Relaxed structures: Pnma LaFeO3(100) on P-4m2 CdZnTe2(100) [zincblende (110)]

2 cells of LaFeO3(100) on 3 of CdZnTe2(100), with [010] along [011]; the film is strained by −0.1% and −1.9% in the plane and +0.8% along its normal. The learned potential PET-MAD placed the film on the substrate, for up to three pairs of terminations. DFT then relaxed up to 6 Å on each side of the interface, with the rest of the substrate held and the rest of the film rigid, and the same atoms of each slab alone.

The interface (15 Cd, 28 Fe, 28 La, 84 O, 30 Te and 15 Zn atoms), relaxed in r2SCAN+rVV10:
200
Lattice="4.4305 6.3806 0 -8.861 6.3806 0 0 0 53.76" pbc="T T F"
Te -2.219 4.465 6.62
Te 2.211 4.465 6.62
Te -2.219 10.846 6.62
Cd -4.434 5.92 7.339
Cd -0.004 5.92 7.339
Cd -4.434 12.3 7.339
Zn -2.218 3.23 8.926
Zn 2.213 3.23 8.926
Zn -2.218 9.61 8.926
Te -0.003 1.747 8.985
Te -4.434 8.128 8.985
Te -0.003 8.128 8.985
Cd 0 0 11.189
Te -2.215 4.653 11.189
Te 2.215 4.653 11.189
Cd -4.43 6.381 11.189
Cd 0 6.381 11.189
Te -2.215 11.034 11.189
Te 0 1.727 13.405
Zn -2.215 3.19 13.405
Zn 2.215 3.19 13.405
Te -4.431 8.108 13.405
Te 0 8.108 13.405
Zn -2.215 9.571 13.405
Cd 0 0 15.62
Te -2.215 4.653 15.62
Te 2.215 4.653 15.62
Cd -4.43 6.381 15.62
Cd 0 6.381 15.62
Te -2.215 11.034 15.62
Te 0 1.727 17.835
Zn -2.215 3.19 17.835
Zn 2.215 3.19 17.835
Te -4.431 8.108 17.835
Te 0 8.108 17.835
Zn -2.215 9.571 17.835
Cd 0 0 20.05
Te -2.215 4.653 20.05
Te 2.215 4.653 20.05
Cd -4.43 6.381 20.05
Cd 0 6.381 20.05
Te -2.215 11.034 20.05
Te 0.015 1.711 22.238
Zn -2.191 3.152 22.226
Te -4.478 8.146 22.218
Zn 2.183 3.241 22.293
Te 0.019 8.101 22.304
Zn -2.224 9.551 22.265
Te -2.188 4.843 24.251
Cd -4.53 6.293 24.278
Cd 4.294 6.378 24.45
Te -2.328 11.009 24.489
Te 2.236 4.534 24.604
Cd 0.153 6.395 24.55
Te -0.376 1.976 26.39
Zn -6.725 8.969 26.514
Zn -2.229 9.38 26.535
Zn -2.385 3.798 26.612
Te -4.381 7.72 26.664
Te 0.146 8.176 26.75
O -2.492 5.016 28.151
O -1.986 9.862 28.414
O -6.882 8.839 28.48
O 2.604 6.428 28.599
O -6.903 6.122 29.389
La -2.304 7.434 29.366
Fe 1.2 7.41 29.362
La -0.014 1.127 29.538
La -4.425 4.214 29.54
Fe -1.251 4.363 29.486
O 0.105 5.74 29.485
Fe -5.666 7.639 29.452
Fe -3.203 10.713 29.594
O -2.397 2.78 29.674
La 2.14 4.408 29.652
O -4.189 8.978 29.723
O -0.408 8.239 30.515
O -4.511 6.433 30.669
O -4.668 11.494 30.665
O -0.065 3.354 30.792
O -2.084 5.36 30.855
O -6.457 8.372 31.039
O 2.053 6.974 31.175
O -2.195 10.334 31.152
La -0.037 5.991 32.109
O 0.24 0.967 32.241
O -4.101 4.084 32.161
Fe -3.337 5.896 32.245
Fe -1.105 9.139 32.246
La -4.427 9.179 32.178
La -2.159 2.699 32.341
Fe 1.107 2.715 32.293
O 1.935 4.518 32.305
Fe 3.317 5.966 32.285
O -2.529 7.735 32.281
La -6.614 6.017 32.366
O -0.03 8.003 33.438
O -1.937 5.313 33.52
O -4.458 11.214 33.477
O -6.37 8.512 33.584
O -0.031 3.212 33.828
O -4.462 6.402 33.828
O 2.494 6.886 33.824
O -1.936 10.077 33.824
La 2.25 4.316 34.878
La -2.18 7.507 34.878
O -2.491 2.967 34.972
Fe -1.108 4.349 35.047
O -6.921 6.157 34.972
Fe -5.539 7.54 35.047
Fe 1.108 7.54 35.047
Fe -3.323 10.73 35.047
O 0.274 5.733 35.12
O -4.157 8.924 35.12
La -0.038 1.189 35.214
La -4.468 4.379 35.214
O -2.187 5.484 36.261
O -0.283 8.195 36.262
O -6.618 8.674 36.261
O -4.714 11.386 36.262
O -0.284 3.411 36.624
O -4.715 6.601 36.624
O 2.245 7.08 36.621
O -2.185 10.27 36.621
La -0.038 5.976 37.674
La -4.469 9.166 37.674
O 0.274 0.947 37.764
Fe 1.108 2.754 37.839
O -4.156 4.138 37.764
Fe -3.323 5.945 37.839
Fe 3.322 5.944 37.838
Fe -1.109 9.135 37.838
O 1.939 4.562 37.914
O -2.491 7.752 37.914
La -2.18 2.721 38.009
La -6.61 5.911 38.009
O -1.933 5.287 39.058
O -0.035 7.999 39.06
O -6.364 8.478 39.058
O -4.465 11.19 39.06
O -0.031 3.212 39.415
O -4.462 6.402 39.415
O 2.494 6.886 39.411
O -1.936 10.077 39.411
La 2.25 4.316 40.465
La -2.18 7.507 40.465
O -2.491 2.967 40.559
Fe -1.108 4.349 40.634
O -6.921 6.157 40.559
Fe -5.539 7.54 40.634
Fe 1.108 7.54 40.634
Fe -3.323 10.73 40.634
O 0.274 5.733 40.707
O -4.157 8.924 40.707
La -0.038 1.189 40.801
La -4.468 4.379 40.801
O -2.187 5.484 41.848
O -0.283 8.195 41.849
O -6.618 8.674 41.848
O -4.714 11.386 41.849
O -0.251 3.381 42.062
O -4.681 6.571 42.062
O 2.239 7.07 42.208
O -2.191 10.26 42.208
La -0.063 5.923 43.321
La -4.493 9.113 43.321
O 0.24 0.995 43.396
Fe 1.117 2.808 43.38
O -4.191 4.185 43.396
Fe 3.323 5.942 43.375
Fe -3.313 5.998 43.38
Fe -1.107 9.132 43.375
La -2.192 2.744 43.502
O 1.949 4.608 43.46
La -6.623 5.935 43.502
O -2.482 7.798 43.46
O 0.07 8.077 44.482
O -4.36 11.268 44.482
O -0.188 3.474 44.587
O -4.619 6.664 44.587
O -2.137 5.387 44.823
O -6.568 8.577 44.823
O 2.453 6.879 45.143
O -1.977 10.069 45.143
La 2.27 4.396 46.108
La -2.16 7.587 46.108
Fe 0.96 7.656 46.117
Fe -3.47 10.847 46.117
La 0.135 1.19 46.175
O -2.303 3.006 46.219
Fe -0.821 4.209 46.183
La -4.296 4.38 46.175
O 0.142 5.854 46.213
O -6.733 6.197 46.219
Fe -5.252 7.4 46.183
O -4.288 9.044 46.213
O -0.31 8.55 47.143
O -4.741 11.74 47.143
O 0.479 3.237 47.19
O -3.951 6.428 47.19

The strained slab of Pnma LaFeO3(100) alone (28 Fe, 28 La and 84 O atoms), relaxed in r2SCAN+rVV10:
140
Lattice="4.4305 6.3806 0 -8.861 6.3806 0 0 0 32" pbc="T T F"
O -2.692 5.468 6.633
O -7.122 8.658 6.633
O 2.559 6.502 6.688
O -1.872 9.693 6.688
O -2.432 2.84 7.572
La 2.076 4.333 7.646
Fe -1.376 4.483 7.607
O 0.083 5.776 7.616
O -6.863 6.03 7.572
La -2.354 7.524 7.646
Fe -5.806 7.673 7.608
O -4.346 8.965 7.617
La -0.055 1.105 7.713
La -4.486 4.295 7.713
Fe 1.233 7.439 7.656
Fe -3.198 10.629 7.656
O -0.316 8.24 8.74
O -4.747 11.429 8.741
O -0.121 3.332 8.931
O -4.552 6.521 8.931
O -2.054 5.245 9.19
O -6.485 8.437 9.19
O 2.113 7.056 9.324
O -2.317 10.247 9.324
La -0.041 5.992 10.303
La -4.471 9.183 10.303
O 0.259 0.933 10.358
Fe 1.071 2.729 10.435
O -4.171 4.123 10.359
O 1.897 4.548 10.435
Fe -3.359 5.919 10.435
Fe 3.308 5.952 10.422
O -2.534 7.739 10.434
Fe -1.122 9.143 10.422
La -2.183 2.785 10.519
La -6.613 5.976 10.519
O -0.053 8.015 11.621
O -4.483 11.206 11.621
O -1.963 5.345 11.74
O -6.394 8.535 11.74
O -0.05 3.223 11.992
O -4.48 6.413 11.992
O 2.476 6.898 11.988
O -1.954 10.088 11.988
La 2.232 4.328 13.042
La -2.199 7.518 13.042
O -2.509 2.978 13.136
O -6.94 6.168 13.136
Fe -1.126 4.361 13.211
Fe -5.557 7.551 13.211
Fe 1.089 7.551 13.211
Fe -3.341 10.741 13.211
O 0.256 5.745 13.284
O -4.175 8.935 13.284
La -0.056 1.2 13.378
La -4.487 4.391 13.378
O -2.206 5.495 14.425
O -0.302 8.207 14.426
O -6.636 8.686 14.425
O -4.732 11.397 14.426
O -0.302 3.422 14.787
O -4.733 6.612 14.787
O 2.227 7.091 14.785
O -2.204 10.281 14.785
La -0.057 5.987 15.838
La -4.487 9.177 15.838
O 0.256 0.959 15.928
O -4.175 4.149 15.928
Fe 1.089 2.766 16.003
Fe -3.341 5.956 16.003
Fe 3.304 5.956 16.001
Fe -1.127 9.146 16.001
O 1.921 4.573 16.077
O -2.51 7.763 16.077
La -2.198 2.732 16.172
La -6.629 5.922 16.172
O -1.952 5.299 17.222
O -0.053 8.01 17.224
O -6.382 8.489 17.222
O -4.484 11.201 17.224
O -0.05 3.223 17.579
O -4.48 6.413 17.579
O 2.476 6.898 17.575
O -1.954 10.088 17.575
La 2.232 4.328 18.629
La -2.199 7.518 18.629
O -2.509 2.978 18.723
O -6.94 6.168 18.723
Fe -1.126 4.361 18.798
Fe -5.557 7.551 18.798
Fe 1.089 7.551 18.798
Fe -3.341 10.741 18.798
O 0.256 5.745 18.871
O -4.175 8.935 18.871
La -0.056 1.2 18.965
La -4.487 4.391 18.965
O -2.206 5.495 20.012
O -0.302 8.207 20.013
O -6.636 8.686 20.012
O -4.732 11.397 20.013
O -0.269 3.392 20.225
O -4.699 6.583 20.225
O 2.221 7.081 20.371
O -2.21 10.272 20.371
Fe 1.099 2.819 21.544
La -0.081 5.934 21.485
Fe -3.331 6.01 21.544
Fe 3.305 5.953 21.538
La -4.511 9.124 21.485
Fe -1.126 9.144 21.538
O 0.222 1.006 21.559
O -4.209 4.197 21.559
O 1.93 4.619 21.624
O -2.5 7.809 21.624
La -2.211 2.756 21.666
La -6.641 5.946 21.666
O 0.052 8.089 22.645
O -4.379 11.279 22.645
O -0.207 3.485 22.751
O -4.637 6.675 22.751
O -2.155 5.398 22.986
O -6.586 8.588 22.986
O 2.435 6.89 23.306
O -1.995 10.081 23.306
La 0.116 1.201 24.339
Fe -0.84 4.221 24.346
La -4.314 4.392 24.339
La 2.252 4.408 24.271
Fe -5.27 7.411 24.346
La -2.179 7.598 24.271
Fe 0.942 7.668 24.281
Fe -3.488 10.858 24.281
O -2.321 3.018 24.382
O 0.124 5.865 24.376
O -6.751 6.208 24.382
O -4.306 9.056 24.376
O -0.329 8.561 25.307
O -4.759 11.751 25.307
O 0.461 3.249 25.354
O -3.97 6.439 25.354

The interface (15 Cd, 28 Fe, 28 La, 84 O, 30 Te and 15 Zn atoms), relaxed in r2SCAN+rVV10:
200
Lattice="4.4305 6.3806 0 -8.861 6.3806 0 0 0 56" pbc="T T F"
Te -0.002 1.645 7.612
Te -4.432 8.025 7.612
Te -0.002 8.025 7.612
Zn -2.219 2.778 8.401
Zn -6.649 9.159 8.401
Zn -2.218 9.159 8.401
Cd 0.002 0.088 9.956
Cd -4.429 6.468 9.956
Cd 0.001 6.468 9.956
Te -2.216 4.718 10.126
Te 2.215 4.718 10.126
Te -2.216 11.098 10.126
Te 0 1.727 12.281
Zn -2.215 3.19 12.281
Zn 2.215 3.19 12.281
Te -4.431 8.108 12.281
Te 0 8.108 12.281
Zn -2.215 9.571 12.281
Cd 0 0 14.496
Te -2.215 4.653 14.496
Te 2.215 4.653 14.496
Cd -4.43 6.381 14.496
Cd 0 6.381 14.496
Te -2.215 11.034 14.496
Te 0 1.727 16.711
Zn -2.215 3.19 16.711
Zn 2.215 3.19 16.711
Te -4.431 8.108 16.711
Te 0 8.108 16.711
Zn -2.215 9.571 16.711
Cd 0 0 18.927
Te -2.215 4.653 18.927
Te 2.215 4.653 18.927
Cd -4.43 6.381 18.927
Cd 0 6.381 18.927
Te -2.215 11.034 18.927
Te 0 1.727 21.142
Zn -2.215 3.19 21.142
Zn 2.215 3.19 21.142
Te -4.431 8.108 21.142
Te 0 8.108 21.142
Zn -2.215 9.571 21.142
Te -2.25 4.695 23.32
Cd -8.834 6.371 23.345
Te -2.202 11.043 23.282
Te 2.242 4.666 23.382
Cd -4.458 6.44 23.395
Cd 0.004 6.381 23.369
Te 0.053 1.845 25.442
Zn -2.223 3.143 25.445
Zn -2.345 9.598 25.461
Te -0.082 8.147 25.574
Zn -6.545 9.627 25.639
Te -4.428 8.034 25.696
Cd -4.424 5.84 27.482
Cd -0.049 6.205 27.528
Te -2.521 11.227 27.463
Cd -0.146 0.411 27.787
Te -2.148 4.316 27.785
Te 2.31 4.705 27.865
O -0.286 1.887 29.497
O -4.708 5.55 29.738
O 0.299 6.576 29.702
O -4.034 9.538 29.828
La -0.068 4.189 30.578
O -0.228 9.23 30.644
Fe -5.42 10.526 30.624
Fe -3.461 4.396 30.689
O -6.511 8.854 30.749
La -2.22 10.625 30.745
Fe -0.962 7.441 30.823
La 2.234 7.364 30.797
Fe -7.888 7.514 30.753
O -4.578 12.284 30.792
O -1.989 5.727 30.892
La -4.492 7.505 30.879
O 1.855 4.981 31.743
O -2.265 3.201 31.914
O -2.437 8.229 31.895
O -6.709 6.454 32.036
O 0.169 2.082 32.155
O -4.212 5.117 32.292
O 0.014 7.059 32.404
O -4.558 10.129 32.41
La -2.191 5.923 33.41
O 2.554 7.217 33.397
La -6.658 9.123 33.366
Fe -1.104 2.653 33.491
O -0.285 4.484 33.525
Fe -5.524 5.839 33.53
Fe 1.129 5.885 33.487
O -4.697 7.65 33.529
Fe -3.306 9.092 33.516
O -1.95 10.467 33.476
La 0.048 9.139 33.602
La -4.352 12.22 33.593
O 2.21 4.76 34.678
O -2.226 7.958 34.713
O 0.291 2.066 34.779
O -4.137 5.268 34.828
O -2.226 3.152 35.069
O -6.657 6.342 35.069
O 0.3 6.826 35.065
O -4.131 10.016 35.065
La 0.055 4.256 36.119
La -4.375 7.447 36.119
O 4.175 6.097 36.213
O -0.255 9.287 36.213
Fe -3.303 4.289 36.288
Fe -7.734 7.479 36.288
Fe -1.087 7.479 36.287
Fe -5.518 10.67 36.287
O -1.921 5.673 36.361
O -6.351 8.863 36.361
La 2.198 7.509 36.455
La -2.232 10.7 36.455
O 0.048 2.234 37.502
O 1.952 4.945 37.503
O -4.382 5.424 37.502
O -2.478 8.135 37.503
O -2.479 3.351 37.864
O -6.91 6.541 37.864
O 0.05 7.019 37.862
O -4.38 10.21 37.862
La -2.233 5.915 38.915
La -6.664 9.106 38.915
O 2.51 7.268 39.005
O -1.921 10.458 39.005
Fe -1.087 2.694 39.08
Fe -5.518 5.885 39.08
Fe 1.127 5.884 39.078
Fe -3.303 9.075 39.078
O -0.256 4.502 39.154
O -4.686 7.692 39.154
La 0.056 9.041 39.249
La -4.375 12.231 39.249
O 0.302 2.037 40.299
O 2.201 4.749 40.301
O -4.128 5.227 40.299
O -2.23 7.939 40.301
O -2.226 3.152 40.656
O -6.657 6.342 40.656
O 0.3 6.826 40.652
O -4.131 10.016 40.652
La 0.055 4.256 41.706
La -4.375 7.447 41.706
O 4.175 6.097 41.8
O -0.255 9.287 41.8
Fe -3.303 4.289 41.875
O -1.921 5.673 41.948
Fe -7.734 7.479 41.875
Fe -1.087 7.479 41.875
O -6.351 8.863 41.948
Fe -5.518 10.67 41.875
La 2.198 7.509 42.042
La -2.232 10.7 42.042
O 0.048 2.234 43.089
O 1.952 4.945 43.09
O -4.382 5.424 43.089
O -2.478 8.135 43.09
O -2.446 3.321 43.302
O -6.876 6.511 43.302
O 0.044 7.01 43.448
O -4.386 10.2 43.448
Fe -1.077 2.748 44.621
Fe -5.508 5.938 44.621
La -2.257 5.863 44.562
Fe 1.128 5.882 44.615
O 2.476 7.315 44.636
La -6.688 9.053 44.562
Fe -3.302 9.072 44.615
O -1.955 10.506 44.636
O -0.246 4.548 44.701
O -4.677 7.738 44.701
La 0.043 9.065 44.743
La -4.387 12.255 44.743
O 2.306 4.827 45.722
O -2.125 8.017 45.722
O -2.383 3.413 45.828
O -6.814 6.604 45.828
O 0.098 2.136 46.063
O -4.332 5.327 46.063
O 0.259 6.819 46.383
O -4.172 10.009 46.383
La 0.075 4.336 47.348
La -4.355 7.527 47.348
Fe -3.016 4.149 47.423
Fe -7.447 7.339 47.423
La 2.37 7.51 47.416
Fe -1.235 7.596 47.358
La -2.06 10.701 47.416
Fe -5.665 10.786 47.358
O -2.053 5.794 47.453
O -6.483 8.984 47.453
O -0.067 9.327 47.459
O -4.497 12.517 47.459
O -1.716 3.177 48.431
O 1.925 5.299 48.384
O -6.146 6.367 48.431
O -2.505 8.49 48.384

The interface (15 Cd, 28 Fe, 28 La, 84 O, 30 Te and 15 Zn atoms), relaxed in r2SCAN+rVV10:
200
Lattice="4.4305 6.3806 0 -8.861 6.3806 0 0 0 53.76" pbc="T T F"
Te -2.219 4.465 6.516
Te 2.211 4.465 6.516
Te -2.219 10.846 6.516
Cd -4.434 5.92 7.235
Cd -0.004 5.92 7.235
Cd -4.434 12.3 7.235
Zn -2.218 3.23 8.822
Zn 2.213 3.23 8.822
Zn -2.218 9.61 8.822
Te -0.003 1.747 8.881
Te -4.434 8.128 8.881
Te -0.003 8.128 8.881
Cd 0 0 11.085
Te -2.215 4.653 11.085
Te 2.215 4.653 11.085
Cd -4.43 6.381 11.085
Cd 0 6.381 11.085
Te -2.215 11.034 11.085
Te 0 1.727 13.301
Zn -2.215 3.19 13.301
Zn 2.215 3.19 13.301
Te -4.431 8.108 13.301
Te 0 8.108 13.301
Zn -2.215 9.571 13.301
Cd 0 0 15.516
Te -2.215 4.653 15.516
Te 2.215 4.653 15.516
Cd -4.43 6.381 15.516
Cd 0 6.381 15.516
Te -2.215 11.034 15.516
Te 0 1.727 17.731
Zn -2.215 3.19 17.731
Zn 2.215 3.19 17.731
Te -4.431 8.108 17.731
Te 0 8.108 17.731
Zn -2.215 9.571 17.731
Cd 0 0 19.947
Te -2.215 4.653 19.947
Te 2.215 4.653 19.947
Cd -4.43 6.381 19.947
Cd 0 6.381 19.947
Te -2.215 11.034 19.947
Te -0.031 1.744 22.097
Te -0.006 8.127 22.133
Zn -6.649 9.521 22.127
Zn -2.247 3.231 22.155
Te -4.433 8.069 22.223
Zn -2.224 9.573 22.183
Cd -4.337 12.558 24.115
Te 2.217 4.655 24.279
Te -2.332 4.832 24.302
Cd 0.035 6.332 24.262
Te -2.126 10.911 24.49
Cd -4.622 6.582 24.639
Zn -2.171 2.741 25.782
Te 0.054 1.614 26.182
Zn 1.926 3.367 26.556
Te 0.222 7.821 26.623
Zn -2.047 9.31 26.677
Te -4.633 8.365 26.814
O 1.404 3.578 28.441
O -1.302 9.766 28.413
O 3.446 6.304 28.716
O -2.93 6.453 28.67
La -3.503 4.342 29.332
La -7.928 7.542 29.315
O -0.983 2.58 29.6
Fe 0.04 4.296 29.648
Fe 2.18 7.332 29.638
Fe -4.383 7.441 29.567
O -5.41 5.753 29.697
O 0.7 6.09 29.697
Fe -2.307 10.61 29.749
La -1.225 7.494 29.777
O -3.684 9.269 29.803
La -5.619 10.673 29.798
O 1.002 8.661 30.649
O -1.542 4.958 30.71
O -5.987 8.159 30.694
O -3.442 11.879 30.703
O 0.998 3.795 31.214
O -1.459 9.822 31.242
O 2.897 6.675 31.312
O -3.453 7.011 31.276
La -1.244 2.737 32.153
La -5.631 5.954 32.182
O -0.877 7.264 32.286
O -5.321 10.461 32.303
Fe -2.292 5.866 32.365
Fe -6.718 9.046 32.361
Fe -0.051 9.068 32.373
Fe -4.495 12.281 32.385
O 0.726 1.321 32.489
O -3.688 4.488 32.473
La 1.055 5.851 32.595
La -3.375 9.043 32.579
O -1.198 4.75 33.588
O -5.621 7.951 33.584
O 1.346 8.389 33.576
O -3.081 11.593 33.58
O 1.332 3.618 33.962
O 3.237 6.324 33.966
O -3.098 6.808 33.962
O -1.193 9.514 33.966
La -3.342 4.238 35.016
La -7.773 7.429 35.016
O 0.778 6.079 35.11
O -3.653 9.269 35.11
Fe -0.054 4.271 35.185
Fe -4.485 7.462 35.185
Fe 2.16 7.462 35.185
Fe -2.27 10.652 35.185
O -0.888 2.465 35.258
O -5.319 5.655 35.258
La -1.2 7.492 35.352
La -5.63 10.682 35.352
O -1.445 4.927 36.4
O -5.876 8.117 36.4
O 1.081 8.597 36.399
O -3.35 11.787 36.399
O 1.083 3.812 36.76
O 2.984 6.523 36.762
O -3.347 7.002 36.76
O -1.446 9.713 36.762
La -1.2 2.707 37.812
La -5.631 5.898 37.812
O -0.888 7.25 37.902
O -5.318 10.441 37.902
Fe -2.271 5.866 37.976
Fe -6.701 9.057 37.976
Fe -0.054 9.057 37.977
Fe -4.485 12.247 37.977
O 0.777 1.293 38.052
O -3.653 4.484 38.052
La 1.089 5.833 38.147
La -3.342 9.023 38.147
O -1.197 4.731 39.198
O -5.627 7.921 39.198
O 1.335 8.4 39.196
O -3.095 11.59 39.196
O 1.332 3.618 39.549
O -3.098 6.808 39.549
O 3.237 6.324 39.553
O -1.193 9.514 39.553
La -3.342 4.238 40.603
La -7.773 7.429 40.603
O 0.778 6.079 40.697
O -3.653 9.269 40.697
O -0.888 2.465 40.845
Fe -0.054 4.271 40.772
O -5.319 5.655 40.845
Fe -4.485 7.462 40.772
Fe 2.16 7.462 40.772
Fe -2.27 10.652 40.772
La -1.2 7.492 40.94
La -5.63 10.682 40.94
O -1.445 4.927 41.987
O -5.876 8.117 41.987
O 1.081 8.597 41.986
O -3.35 11.787 41.986
O 1.096 3.789 42.322
O 2.987 6.518 42.325
O -3.334 6.98 42.322
O -1.444 9.709 42.325
La -1.171 2.69 43.347
La -5.602 5.88 43.347
O 0.771 1.286 43.588
O -3.659 4.476 43.588
Fe -2.281 5.856 43.553
O -0.898 7.266 43.555
Fe -6.712 9.046 43.553
Fe -0.052 9.073 43.556
O -5.329 10.456 43.555
Fe -4.483 12.263 43.556
La 1.123 5.808 43.74
La -3.308 8.998 43.74
O -1.136 4.741 44.641
O -5.566 7.931 44.641
O 1.371 8.335 44.637
O -3.06 11.525 44.637
O 1.308 3.564 45.182
O 3.279 6.376 45.182
O -3.123 6.754 45.182
O -1.152 9.566 45.182
La -3.341 4.221 46.212
Fe -0.208 4.285 46.241
La -7.771 7.411 46.212
Fe -4.639 7.475 46.241
Fe 2.09 7.6 46.237
Fe -2.34 10.79 46.237
O 0.937 5.955 46.282
O -3.493 9.146 46.282
O -0.843 2.442 46.428
O -5.273 5.633 46.428
La -1.055 7.363 46.473
La -5.486 10.554 46.473
O -1.494 5.189 47.294
O -5.925 8.38 47.294
O 0.81 8.527 47.287
O -3.62 11.718 47.287

The strained slab of Pnma LaFeO3(100) alone (28 Fe, 28 La and 84 O atoms), relaxed in r2SCAN+rVV10:
140
Lattice="4.4305 6.3806 0 -8.861 6.3806 0 0 0 32" pbc="T T F"
O 1.416 3.323 6.673
O 3.54 6.379 6.679
O -3.015 6.513 6.673
O -0.89 9.568 6.679
La -3.463 4.348 7.479
O 0.734 6.092 7.462
La -7.895 7.54 7.481
O -3.696 9.282 7.462
O -1.06 2.601 7.658
Fe 0.093 4.258 7.661
O -5.489 5.79 7.66
Fe 2.22 7.323 7.666
Fe -4.338 7.448 7.661
Fe -2.209 10.513 7.666
La -1.182 7.493 7.754
La -5.612 10.683 7.753
O -1.452 5 8.773
O -5.882 8.19 8.773
O 1.015 8.571 8.766
O -3.416 11.762 8.766
O 1.002 3.842 9.293
O 2.905 6.597 9.297
O -3.427 7.033 9.293
O -1.526 9.785 9.297
La -1.243 2.74 10.199
La -5.673 5.929 10.2
O 0.731 1.309 10.416
O -3.699 4.499 10.417
Fe -2.275 5.877 10.397
O -0.88 7.259 10.365
Fe -6.706 9.067 10.397
Fe -0.065 9.054 10.395
O -5.312 10.45 10.364
Fe -4.495 12.245 10.395
La 1.048 5.86 10.635
La -3.383 9.051 10.635
O -1.226 4.742 11.631
O -5.656 7.933 11.631
O 1.34 8.421 11.628
O -3.091 11.611 11.628
O 1.324 3.622 11.985
O 3.229 6.329 11.989
O -3.106 6.813 11.985
O -1.202 9.519 11.989
La -3.35 4.243 13.039
La -7.781 7.433 13.039
O 0.769 6.083 13.133
O -3.661 9.274 13.133
Fe -0.063 4.276 13.208
Fe -4.493 7.466 13.208
Fe 2.152 7.466 13.208
Fe -2.278 10.656 13.208
O -0.896 2.469 13.281
O -5.327 5.66 13.281
La -1.208 7.496 13.375
La -5.638 10.686 13.375
O -1.454 4.931 14.423
O -5.884 8.122 14.423
O 1.073 8.601 14.422
O -3.358 11.791 14.422
O 1.075 3.816 14.782
O 2.976 6.528 14.784
O -3.356 7.006 14.782
O -1.454 9.718 14.784
La -1.208 2.712 15.835
La -5.639 5.902 15.835
O -0.896 7.255 15.925
O -5.327 10.445 15.925
Fe -2.279 5.871 15.998
Fe -6.709 9.061 15.998
Fe -0.063 9.062 16
Fe -4.493 12.252 16
O 0.769 1.298 16.074
O -3.662 4.488 16.074
La 1.081 5.837 16.169
La -3.35 9.028 16.169
O -1.205 4.735 17.221
O -5.636 7.926 17.221
O 1.327 8.404 17.219
O -3.104 11.595 17.219
O 1.324 3.622 17.572
O 3.229 6.329 17.576
O -3.106 6.813 17.572
O -1.202 9.519 17.576
La -3.35 4.243 18.626
La -7.781 7.433 18.626
O 0.769 6.083 18.72
O -3.661 9.274 18.72
Fe -0.063 4.276 18.795
Fe -4.493 7.466 18.795
Fe 2.152 7.466 18.795
Fe -2.278 10.656 18.795
O -0.896 2.469 18.868
O -5.327 5.66 18.868
La -1.208 7.496 18.962
La -5.638 10.686 18.962
O -1.454 4.931 20.01
O -5.884 8.122 20.01
O 1.073 8.601 20.009
O -3.358 11.791 20.009
O 1.088 3.794 20.344
O 2.979 6.523 20.347
O -3.342 6.984 20.344
O -1.452 9.713 20.347
La -1.18 2.695 21.37
La -5.61 5.885 21.37
O 0.763 1.29 21.61
O -3.667 4.481 21.61
Fe -2.289 5.86 21.576
O -0.906 7.271 21.578
Fe -6.72 9.05 21.576
Fe -0.06 9.077 21.578
O -5.337 10.461 21.578
Fe -4.491 12.268 21.578
La 1.114 5.812 21.762
La -3.316 9.002 21.762
O -1.144 4.745 22.663
O -5.574 7.936 22.663
O 1.363 8.339 22.659
O -3.068 11.53 22.659
O 1.3 3.568 23.205
O 3.27 6.38 23.205
O -3.131 6.758 23.205
O -1.16 9.57 23.205
La -3.349 4.226 24.235
La -7.779 7.416 24.235
Fe -0.217 4.289 24.264
O 0.929 5.96 24.305
Fe -4.647 7.479 24.264
Fe 2.082 7.604 24.26
O -3.501 9.15 24.305
Fe -2.349 10.795 24.26
O -0.851 2.447 24.451
O -5.282 5.637 24.451
La -1.063 7.368 24.496
La -5.494 10.558 24.496
O -1.502 5.194 25.317
O -5.933 8.384 25.317
O 0.802 8.532 25.309
O -3.629 11.722 25.309
